Relaxed surfaces of BiIn2Te4 (I4/m)

Miller indices refer to the conventional cell with roughly a = 8.5 Å, c = 7.4 Å. A slab's termination, or an adsorbate's site, needn't be the most stable one. Unless it was free, the lattice is the bulk crystal's, which may come from another functional.

A (110) slab (4 Bi, 8 In and 16 Te atoms), relaxed in r2SCAN+rVV10 with the first 6 atoms held:
28
Lattice="6.9036 0 0 0.7174 12.3439 0 0 0 26.2085" pbc="T T F"
Te 4.513 1.476 12.328
Te 1.42 7.648 12.328
Bi 1.905 3.086 13.104
Bi 5.716 9.258 13.104
Te 6.201 4.696 13.881
Te 3.108 10.868 13.881
Te 1.295 8.03 7.928
Te 4.544 1.37 8.02
Bi 7.006 11.181 8.104
Te 4.509 5.705 9.833
In 7.194 6.328 10.04
Te 5.117 9.692 9.975
In 3.373 0.06 10.218
In 5.45 3.128 10.185
Te 1.341 3.629 10.157
In 2.344 9.147 10.218
Te 1.332 11.843 10.66
Te 6.283 0.5 15.55
In 5.27 3.197 15.988
In 2.169 9.215 16.023
In 4.242 12.284 15.994
Te 6.277 8.714 16.051
Te 2.498 2.652 16.234
In 0.424 6.015 16.171
Te 3.108 6.639 16.387
Bi 0.607 1.165 18.106
Te 3.069 10.973 18.189
Te 6.318 4.311 18.28

A (110) slab (4 Bi, 8 In and 16 Te atoms), relaxed in r2SCAN+rVV10 with the first 6 atoms held:
28
Lattice="6.9036 0 0 0.7174 12.3439 0 0 0 26.2085" pbc="T T F"
Te 4.513 1.476 12.328
Te 1.42 7.648 12.328
Bi 1.905 3.086 13.104
Bi 5.716 9.258 13.104
Te 6.201 4.696 13.881
Te 3.108 10.868 13.881
Te 1.325 8.007 7.941
Bi 7.18 11.357 7.948
Te 4.585 1.394 8.011
Te 4.5 5.717 9.906
In 7.199 6.334 10.017
Te 5.105 9.699 10
Te 1.326 3.62 10.094
In 3.44 0.03 10.19
In 5.445 3.142 10.194
In 2.372 9.151 10.216
Te 1.382 11.872 10.568
Te 6.237 0.472 15.641
In 5.247 3.193 15.991
In 2.175 9.203 16.015
In 4.18 12.314 16.019
Te 6.294 8.724 16.115
Te 2.515 2.645 16.208
In 0.421 6.009 16.193
Te 3.12 6.627 16.306
Te 3.034 10.951 18.198
Bi 0.436 0.986 18.262
Te 6.294 4.335 18.267

A (110) slab (4 Bi, 8 In and 16 Te atoms), relaxed in r2SCAN+rVV10 with the first 6 atoms held:
28
Lattice="6.9036 0 0 0.7174 12.3439 0 0 0 25.432" pbc="T T F"
Te 6.418 4.562 12.328
Te 3.325 10.734 12.328
Bi 0 0 13.104
Bi 3.811 6.172 13.104
Te 4.296 1.61 13.881
Te 1.203 7.782 13.881
Bi 1.711 3.04 7.739
Bi 5.521 9.212 7.739
Te 6.245 4.688 8
Te 3.152 10.86 8
Te 6.17 0.49 9.686
Te 3.077 6.662 9.686
In 5.322 3.102 10.229
In 2.228 9.274 10.229
In 3.475 0.025 10.253
In 0.382 6.197 10.253
Te 2.491 2.723 10.508
Te 6.301 8.895 10.508
Te 1.145 3.563 15.949
Te 4.956 9.735 15.949
Te 4.38 5.828 15.978
Te 1.287 12 15.978
In 3.431 0.028 16.114
In 5.328 3.102 16.107
In 7.241 6.2 16.114
In 2.235 9.274 16.107
Te 4.168 1.701 18.173
Te 1.075 7.873 18.173

A (110) slab (4 Bi, 8 In and 16 Te atoms), relaxed in r2SCAN+rVV10 with the first 6 atoms held:
28
Lattice="6.9036 0 0 0.7174 12.3439 0 0 0 25.432" pbc="T T F"
Te 6.418 4.562 12.328
Te 3.325 10.734 12.328
Bi 0 0 13.104
Bi 3.811 6.172 13.104
Te 4.296 1.61 13.881
Te 1.203 7.782 13.881
Bi 1.777 3.119 7.719
Bi 5.588 9.291 7.719
Te 6.251 4.67 8.001
Te 3.158 10.842 8.001
Te 6.168 0.466 9.711
Te 3.075 6.638 9.711
In 3.46 0.021 10.24
In 5.336 3.083 10.233
In 0.367 6.193 10.24
In 2.242 9.255 10.233
Te 2.5 2.72 10.494
Te 6.31 8.892 10.494
Te 1.146 3.56 15.977
Te 4.381 5.829 15.986
Te 4.956 9.732 15.977
Te 1.288 12 15.986
In 3.427 0.03 16.109
In 5.322 3.105 16.104
In 7.238 6.202 16.109
In 2.229 9.277 16.104
Te 4.132 1.72 18.173
Te 1.039 7.892 18.173

A (310) slab (8 Bi, 16 In and 32 Te atoms), relaxed in r2SCAN+rVV10 with the first 22 atoms held:
56
Lattice="13.6267 0 0 3.861 13.9838 0 0 0 26.0918" pbc="T T F"
Te 13.402 0.062 10.981
Te 15.333 7.054 10.981
In 6.813 0 11.732
In 7.779 3.496 11.732
In 8.744 6.992 11.732
In 9.709 10.488 11.732
Te 1.19 3.434 12.484
Te 3.12 10.426 12.484
Te 5.488 2.247 12.813
Te 7.419 9.239 12.813
Bi 11.094 0.699 13.046
Bi 13.025 7.691 13.046
Te 5.004 6.143 13.279
Te 6.935 13.135 13.279
Te 9.303 4.956 13.608
Te 11.233 11.948 13.608
In 1.749 1.398 14.359
In 2.714 4.894 14.359
In 3.679 8.39 14.359
In 4.645 11.886 14.359
Te 8.787 1.336 15.111
Te 10.717 8.328 15.111
Te 11.224 0.31 7.191
Te 13.154 7.302 7.191
Te 1.457 3.118 8.075
Te 3.388 10.11 8.075
Bi 10.182 5.754 8.382
Bi 12.112 12.746 8.382
In 12.662 1.925 8.973
In 14.592 8.917 8.973
In 13.964 5.453 9.128
In 15.894 12.445 9.128
Te 7.452 5.514 9.679
Te 9.382 12.506 9.679
Te 11.635 4.25 10.365
Te 13.565 11.242 10.365
Te 9.047 1.278 10.554
Bi 3.229 2.609 10.582
Te 10.978 8.27 10.554
Bi 5.16 9.601 10.582
Bi 7.605 6.8 15.218
Bi 9.535 13.792 15.218
Te 13.018 0.16 15.355
Te 14.949 7.152 15.355
Te 3.262 2.818 16.182
Te 5.193 9.81 16.182
Te 12.297 4.129 16.433
Te 14.228 11.121 16.433
In 9.894 2.986 17.197
In 11.825 9.978 17.197
In 11.021 6.422 17.286
In 12.952 13.414 17.286
Te 8.276 5.364 17.706
Te 10.206 12.356 17.706
Te 9.769 1.184 19.269
Te 11.699 8.176 19.269

A (100) slab (6 Bi, 12 In and 24 Te atoms), relaxed in r2SCAN+rVV10 with the first 14 atoms held:
42
Lattice="11.0285 0 0 -1.4871 10.9278 0 0 0 26.0037" pbc="T T F"
Te 8.982 1.787 11.384
Te 2.725 7.25 11.384
Te 4.295 1.064 11.564
Te 9.066 6.528 11.564
Bi 0 0 13.002
In 6.707 1.366 13.002
In 9.092 4.098 13.002
Bi 4.771 5.464 13.002
In 0.449 6.83 13.002
In 2.834 9.562 13.002
Te 0.475 4.4 14.439
Te 5.246 9.864 14.439
Te 6.817 3.677 14.62
Te 0.559 9.141 14.62
Te 9.762 1.06 7.33
Te 3.504 6.523 7.33
Te 3.473 1.755 7.356
Te 8.244 7.218 7.356
In 1.051 1.398 8.801
In 3.513 4.191 8.805
In 5.821 6.862 8.801
In 8.284 9.654 8.805
Bi 5.652 0.372 9.086
Bi -0.606 5.836 9.086
Te 5.948 4.424 10.264
Te -0.31 9.888 10.264
Te 1.291 3.667 10.514
Te 6.062 9.131 10.514
Te 3.48 1.797 15.489
Te 8.25 7.26 15.489
Te 9.851 1.04 15.739
Te 3.594 6.504 15.739
Bi 10.148 5.092 16.918
Bi 3.89 10.555 16.918
In 1.257 1.273 17.198
In 3.72 4.066 17.202
In 6.028 6.737 17.198
In 8.491 9.53 17.202
Te 1.298 3.709 18.648
Te 6.068 9.173 18.648
Te 6.037 4.404 18.673
Te -0.221 9.868 18.673

A (121) slab (4 Bi, 8 In and 16 Te atoms), relaxed in r2SCAN+rVV10 with the first 14 atoms held:
28
Lattice="6.9036 0 0 -1.1878 10.9643 0 0 0 26.0334" pbc="T T F"
In 3.452 1.574 10.537
Te 0.661 1.298 10.863
Te -0.703 7.528 11.156
Bi 1.905 5.753 11.363
Te 4.513 3.977 11.57
Te 3.15 10.208 11.864
In 0.359 9.932 12.19
In 5.357 7.327 13.843
Te 2.566 7.051 14.17
Te 2.39 2.317 14.463
Bi 4.998 0.542 14.67
Te -0.485 9.73 14.877
Te 6.243 4.997 15.17
In 3.452 4.721 15.497
Te 4.375 6.378 7.423
Te 0.85 9.662 7.716
Te 4.578 1.564 7.899
In 0.077 7.056 7.876
Te 1.246 4.62 8.544
In 5.36 4.172 8.859
Bi 5.181 10.256 9.04
Bi 0.535 7.003 16.993
In 1.544 2.121 17.175
Te 5.657 1.674 17.489
Te 2.326 4.729 18.135
In 5.638 10.202 18.157
Te 4.866 7.596 18.318
Te 1.341 10.879 18.61

A (130) slab (8 Bi, 16 In and 32 Te atoms), relaxed in r2SCAN+rVV10 with the first 22 atoms held:
56
Lattice="13.6267 0 0 -3.861 13.9838 0 0 0 26.3204" pbc="T T F"
Te 9.684 2.674 11.209
Te 7.754 9.666 11.209
In 3.316 2.797 11.847
In 2.351 6.293 11.847
In 1.385 9.789 11.847
In 0.42 13.285 11.847
Te 9.609 6.416 12.484
Te 7.678 13.407 12.484
Te 1.881 0.519 12.699
Te -0.05 7.511 12.699
Bi 6.632 5.594 13.16
Bi 4.701 12.585 13.16
Te -0.314 3.676 13.622
Te -2.244 10.668 13.622
Te 3.654 4.771 13.836
Te 1.724 11.763 13.836
In 11.878 1.398 14.474
In 10.913 4.894 14.474
In 9.947 8.39 14.474
In 8.982 11.886 14.474
Te 5.51 1.521 15.111
Te 3.579 8.513 15.111
Te 7.934 2.201 7.348
Te 6.004 9.192 7.348
Te 9.896 6.545 8.212
Te 7.965 13.537 8.212
Bi 5.287 1.661 8.314
Bi 3.356 8.653 8.314
In 9.509 0.667 9.227
In 8.56 4.336 9.204
In 7.578 7.659 9.227
In 6.629 11.328 9.204
Te 2.002 4.318 9.849
Te 0.072 11.31 9.849
Te 6.065 5.412 10.02
Te 4.134 12.404 10.02
Bi -0.896 3.272 10.799
Bi -2.826 10.264 10.799
Te 5.832 1.601 11.143
Te 3.901 8.593 11.143
Bi 2.571 2.068 15.433
Bi 0.641 9.06 15.433
Te 9.656 2.671 15.526
Te 7.725 9.663 15.526
Te 0.015 0.046 16.257
Te 7.047 5.681 16.285
Te -1.916 7.037 16.257
Te 5.117 12.673 16.285
In 4.509 6.674 17.171
In 2.579 13.666 17.171
In 5.882 3.324 17.342
In 3.951 10.316 17.342
Te 3.201 4.204 17.805
Te 1.271 11.195 17.805
Te 6.772 1.524 19.198
Te 4.842 8.516 19.198

A (211) slab (8 Bi, 16 In and 32 Te atoms), relaxed in r2SCAN+rVV10 with the first 22 atoms held:
56
Lattice="11.0285 0 0 1.4871 13.727 0 0 0 27.6868" pbc="T T F"
Te 9.726 1.393 11.474
Te 10.469 8.256 11.474
Te 5.039 1.859 12.055
Te 5.782 8.722 12.055
Te 1.962 4.327 12.325
Te 2.706 11.19 12.325
Te 8.304 4.793 12.906
Te 9.047 11.656 12.906
In 7.45 0.748 13.017
In 8.194 7.612 13.017
Bi 0.744 1.836 13.843
Bi 1.487 8.699 13.843
In 5.065 2.923 14.67
In 5.809 9.787 14.67
Te 4.955 5.743 14.781
Te 5.699 12.606 14.781
Te 11.297 6.208 15.362
Te 12.04 13.072 15.362
Te 7.477 1.813 15.632
Te 8.22 8.677 15.632
Te 2.79 2.279 16.213
Te 3.533 9.142 16.213
Te 4.306 3.935 8.11
Te 5.077 10.759 8.22
Bi 10.73 0.764 8.307
Te 10.61 4.302 8.645
Te 11.47 11.594 8.643
Te 8.313 13.383 8.746
Te 7.582 6.641 8.812
In 4.743 1.338 8.941
In 5.275 8.038 8.929
Te 2.636 7.414 9.333
In 2.022 3.481 9.663
In 2.709 10.184 9.655
Te 2.131 0.569 9.899
Bi 6.249 4.703 10.593
Bi 6.853 11.528 10.644
In 10.558 5.395 11.257
In 11.313 12.275 11.404
In 3.433 11.987 16.282
In 2.701 5.141 16.43
Bi 7.893 12.734 17.043
Bi 7.01 5.833 17.093
Te 11.128 9.966 17.788
In 10.55 0.352 18.032
In 11.237 7.055 18.024
Te 10.623 3.121 18.354
In 8.516 9.197 18.746
In 7.984 2.497 18.758
Te 5.677 3.894 18.875
Te 6.433 10.879 18.941
Te 2.649 6.233 19.042
Te 3.277 12.668 19.044
Bi 2.529 9.771 19.38
Te 9.669 13.504 19.467
Te 8.953 6.601 19.577

A (111) slab (10 Bi, 20 In and 40 Te atoms), relaxed in r2SCAN+rVV10 with the first 22 atoms held:
70
Lattice="11.0285 0 0 1.4871 19.8865 0 0 0 25.8725" pbc="T T F"
Te 7.56 5.804 11.257
Te 2.79 15.747 11.257
In 9.836 4.221 11.795
In 1.936 9.193 11.795
In 5.065 14.164 11.795
In 8.194 19.136 11.795
Te 4.212 7.61 12.333
Te 10.469 17.553 12.333
Te 10.553 8.157 12.837
Te 5.782 18.101 12.837
Bi 0 0 12.936
Bi 6.258 9.943 12.936
Te 6.733 1.786 13.036
Te 1.962 11.729 13.036
Te 2.046 2.334 13.54
Te 8.304 12.277 13.54
In 4.322 0.751 14.078
In 7.45 5.722 14.078
In 10.579 10.694 14.078
In 2.68 15.665 14.078
Te 9.726 4.139 14.615
Te 4.955 14.082 14.615
Te 9.675 5.454 7.396
Te 4.905 15.397 7.396
Te 4.617 5.041 8.232
In 7.198 6.122 8.24
Te 6.365 8.831 8.165
Te 10.875 14.984 8.232
In 2.427 16.065 8.24
Te 1.595 18.774 8.165
Te 1.871 8.986 8.913
Te 8.129 18.93 8.913
In 4.213 7.53 9.498
In 10.471 17.474 9.498
Te 3.726 1.155 9.575
Bi 10.564 7.214 9.605
Te 9.983 11.099 9.575
Bi 5.794 17.157 9.605
In 1.104 0.683 10.174
In 7.362 10.627 10.174
Te 9.529 1.706 10.628
Te 4.758 11.649 10.628
Bi 5.071 3.394 10.825
Bi 11.329 13.337 10.825
Te 1.23 5.241 10.878
Te 7.488 15.184 10.878
Te 5.028 4.702 14.994
Bi 1.187 6.55 15.048
Te 11.286 14.645 14.994
Bi 7.445 16.493 15.048
Te 7.757 8.237 15.244
Te 2.987 18.18 15.244
In 5.154 9.26 15.699
In 11.412 19.203 15.699
Bi 6.722 2.729 16.267
Te 2.532 8.788 16.297
Bi 1.951 12.673 16.267
Te 8.79 18.731 16.297
In 2.045 2.413 16.374
In 8.303 12.356 16.374
Te 4.387 0.957 16.96
Te 10.644 10.9 16.96
In 10.088 3.821 17.633
Te 1.641 4.903 17.641
In 5.318 13.765 17.633
Te 7.898 14.846 17.641
Te 10.921 1.112 17.708
Te 6.15 11.055 17.708
Te 7.611 4.489 18.477
Te 2.84 14.433 18.477

A (301) slab (4 Bi, 8 In and 16 Te atoms), relaxed in r2SCAN+rVV10 with the first 12 atoms held:
28
Lattice="8.3075 0 0 -4.1537 11.6462 0 0 0 25.2445" pbc="T T F"
In 0 6.564 10.682
Te 6.689 0.969 11.279
Bi 4.154 4.87 11.329
Te 1.618 8.771 11.378
In 0 3.176 11.975
Te -2.716 9.162 12.404
Te -1.437 5.447 12.84
In 4.154 11.434 13.269
Te 2.536 5.839 13.866
Bi 0 9.739 13.916
Te 1.618 1.994 13.965
In 4.154 8.045 14.563
Te 1.832 10.918 7.544
Te -1.738 7.702 8.736
In 4.848 1.611 8.812
Te 5.536 4.224 8.759
In -0.149 9.86 9.35
Bi 3.859 10.294 9.734
Te 1.51 4.318 9.876
Te 2.547 0.507 10.023
Te 5.761 2.455 15.221
Te 2.644 10.291 15.368
Bi 0.296 4.314 15.51
In 4.303 4.749 15.894
In 3.46 1.352 16.432
Te -2.416 6.907 16.508
Te -1.382 10.385 16.486
Te 2.323 3.692 17.7
